Relaxed crystal structures

ZnIr2S4 (Fd-3m), relaxed in r2SCAN:
{"group": "Fd-3m", "origin": 2, "cell": {"a": 9.996}, "sites": [["Ir", "16c", 0, 0, 0], ["Zn", "8b", 0.375, 0.375, 0.375], ["S", "32e", 0.2367, 0.2367, 0.2367]]}

Cu2ZnCl4 (Fd-3m), relaxed in r2SCAN:
{"group": "Fd-3m", "origin": 2, "cell": {"a": 10.266}, "sites": [["Cu", "16c", 0, 0, 0], ["Zn", "8b", 0.375, 0.375, 0.375], ["Cl", "32e", 0.2458, 0.2458, 0.2458]]}

Ag2ZnI4 (Fd-3m), relaxed in r2SCAN:
{"group": "Fd-3m", "origin": 2, "cell": {"a": 12.215}, "sites": [["Ag", "16c", 0, 0, 0], ["Zn", "8b", 0.375, 0.375, 0.375], ["I", "32e", 0.2495, 0.2495, 0.2495]]}
